Relaxed structures: Fm-3m Ag(111) on Pnnm FeSe2(001)

4 cells of Ag(111) on 1 of FeSe2(001), with [1-21] along [100]; the film is strained by −0.5% and −4.6% in the plane and +2.2% along its normal. The learned potential PET-MAD placed the film on the substrate, for up to three pairs of terminations. DFT then relaxed up to 6 Å on each side of the interface, with the rest of the substrate held and the rest of the film rigid, and the same atoms of each slab alone.

The interface (20 Ag, 13 Fe and 26 Se atoms), relaxed in r2SCAN+rVV10:
59
Lattice="4.7704 0 0 0 5.745 0 0 0 48" pbc="T T F"
Se 0.958 2.055 7.32
Se 3.812 3.684 7.313
Fe 0 5.743 7.609
Fe 2.387 2.871 9.102
Se 3.379 0.778 9.169
Se 1.393 4.964 9.167
Se 1.018 2.126 10.899
Se 3.751 3.62 10.9
Fe 0.003 5.744 10.915
Se 3.403 0.75 12.692
Fe 2.385 2.873 12.692
Se 1.367 4.995 12.692
Fe 0 0 14.478
Se 1.018 2.122 14.478
Se 3.752 3.623 14.478
Se 3.403 0.75 16.264
Fe 2.385 2.873 16.264
Se 1.367 4.995 16.264
Fe 0 0 18.05
Se 1.018 2.122 18.05
Se 3.752 3.623 18.05
Se 3.403 0.75 19.835
Fe 2.385 2.873 19.835
Se 1.367 4.995 19.835
Fe 0 0 21.621
Se 1.018 2.122 21.621
Se 3.752 3.623 21.621
Se 3.403 0.75 23.407
Fe 2.385 2.873 23.407
Se 1.367 4.995 23.407
Se 1.022 2.118 25.195
Se 3.748 3.625 25.196
Fe 4.769 5.744 25.181
Se 3.401 0.764 26.936
Se 1.369 4.972 26.936
Fe 2.385 2.869 26.99
Fe 0 5.738 28.557
Se 1.026 2.006 28.741
Se 3.746 3.719 28.751
Ag 1.719 0.56 30.98
Ag 4.07 1.999 31.138
Ag 1.718 3.48 31.085
Ag 4.1 4.925 31.166
Ag 3.378 0.591 33.503
Ag 1.004 2.022 33.48
Ag 3.388 3.451 33.52
Ag 1.012 4.894 33.468
Ag 0.299 0.586 35.9
Ag 2.684 2.022 35.9
Ag 0.299 3.458 35.9
Ag 2.684 4.894 35.9
Ag 1.939 0.585 38.292
Ag 4.325 2.021 38.292
Ag 1.939 3.458 38.292
Ag 4.325 4.894 38.292
Ag 3.563 0.585 40.715
Ag 1.178 2.021 40.715
Ag 3.563 3.458 40.715
Ag 1.178 4.894 40.715

The slab of Pnnm FeSe2(001) alone (13 Fe and 26 Se atoms), relaxed in r2SCAN+rVV10:
39
Lattice="4.7704 0 0 0 5.745 0 0 0 34.56" pbc="T T F"
Se 3.812 3.684 6.544
Se 0.958 2.055 6.551
Fe 0 5.743 6.84
Fe 2.387 2.871 8.333
Se 3.379 0.778 8.4
Se 1.393 4.964 8.398
Se 1.018 2.126 10.13
Se 3.751 3.62 10.13
Fe 0.003 5.744 10.146
Se 3.403 0.75 11.923
Fe 2.385 2.873 11.923
Se 1.367 4.995 11.923
Fe 0 0 13.709
Se 1.018 2.122 13.709
Se 3.752 3.623 13.709
Se 3.403 0.75 15.495
Fe 2.385 2.873 15.495
Se 1.367 4.995 15.495
Fe 0 0 17.281
Se 1.018 2.122 17.281
Se 3.752 3.623 17.281
Se 3.403 0.75 19.066
Fe 2.385 2.873 19.066
Se 1.367 4.995 19.066
Fe 0 0 20.852
Se 1.018 2.122 20.852
Se 3.752 3.623 20.852
Se 3.403 0.75 22.638
Fe 2.385 2.873 22.638
Se 1.367 4.995 22.638
Fe 0 0 24.4
Se 1.023 2.127 24.434
Se 3.748 3.617 24.434
Se 3.398 0.777 26.156
Fe 2.385 2.873 26.242
Se 1.372 4.968 26.157
Fe 0 -0.001 27.729
Se 0.968 2.075 28.06
Se 3.803 3.668 28.06

The strained slab of Fm-3m Ag(111) alone (20 Ag atoms), relaxed in r2SCAN+rVV10:
20
Lattice="4.7704 0 0 0 5.745 0 0 0 23.04" pbc="T T F"
Ag 1.75 0.577 6.706
Ag 4.135 2.013 6.706
Ag 1.75 3.448 6.704
Ag 4.134 4.883 6.707
Ag 3.389 0.575 9.127
Ag 1.004 2.011 9.124
Ag 3.389 3.449 9.128
Ag 1.004 4.884 9.125
Ag 0.267 0.576 11.521
Ag 2.652 2.012 11.521
Ag 0.267 3.448 11.521
Ag 2.652 4.885 11.521
Ag 1.908 0.575 13.912
Ag 4.293 2.011 13.912
Ag 1.908 3.448 13.912
Ag 4.293 4.884 13.912
Ag 3.531 0.575 16.336
Ag 1.146 2.011 16.336
Ag 3.531 3.448 16.336
Ag 1.146 4.884 16.336
